Relaxed structures from a DFT study of the aqueous cleavage of the Sn-O bond of Sn(OH)3-OGa(OH)2(H2O) (a cluster model of an oxide of In, Ga, Zn or Sn, such as IGZO or ITO) by acid hydrolysis with H3O⁺; 3 further explicit waters, hydrolysis

They can include metastable forms and fragments. Learned potentials proposed many of the starting structures.

The reactants' complex (1 Ga, 16 H, 11 O and 1 Sn atoms, charge +1, singlet), relaxed in B3LYP-D4 in a continuum of water:
29
pbc="F F F"
O -3.733 0.163 -0.831
Ga -1.936 0.422 -0.727
O -0.804 -0.034 -2.133
O -1.467 2.074 0.006
O -1.058 -0.766 0.524
Sn 0.905 -0.587 1.259
O 1.339 0.331 -0.646
O 0.27 -1.498 2.929
O 2.82 -0.187 1.68
O 1.008 2.92 -0.845
O 1.285 -2.418 0.184
O 0.053 -2.593 -2.052
O 0.188 1.382 1.9
H -3.959 -0.592 -1.396
H -0.918 0.475 -2.95
H -0.494 1.767 1.249
H -2.22 2.651 0.204
H 0.651 0.133 -1.353
H 1.015 -1.754 3.496
H 3.025 -0.407 2.604
H 0.06 2.815 -0.587
H -0.35 -1.694 -2.18
H 1.393 3.504 -0.175
H 0.889 2.049 2.008
H 0.789 -2.514 -0.718
H -0.693 -3.21 -2.002
H 2.227 -2.595 0.013
H 1.366 1.342 -0.634
H -1.651 -1.182 1.171

The products' complex (1 Ga, 16 H, 11 O and 1 Sn atoms, charge +1, singlet), relaxed in B3LYP-D4 in a continuum of water:
29
pbc="F F F"
O 1.35 1.228 -2.002
Ga 0.313 -0.302 -2.63
O -1.364 -0.076 -1.845
O 1.258 -1.592 -1.7
O 0.21 -0.31 -4.449
Sn 0.393 0.236 1.772
O -1.088 1.11 0.424
O 1.901 -0.34 2.976
O 1.694 1.113 0.482
O -1.206 -0.245 2.89
O 0.311 2.264 2.753
O -2.106 -2.166 -0.251
O 0.282 -1.59 0.679
H 0.992 2.101 -2.232
H -2.003 0.368 -2.424
H -0.665 -1.862 0.46
H 1.17 -2.478 -2.084
H -1.967 1.188 0.831
H 1.579 -0.876 3.717
H 2.612 0.874 0.688
H 1.496 1.206 -0.968
H -2.849 -1.901 0.313
H -0.927 -0.586 3.756
H 0.752 -1.603 -0.232
H 0.568 3.015 2.189
H -2.002 -1.435 -0.909
H -0.549 2.498 3.144
H -1.223 0.657 -0.487
H 1.068 -0.497 -4.86
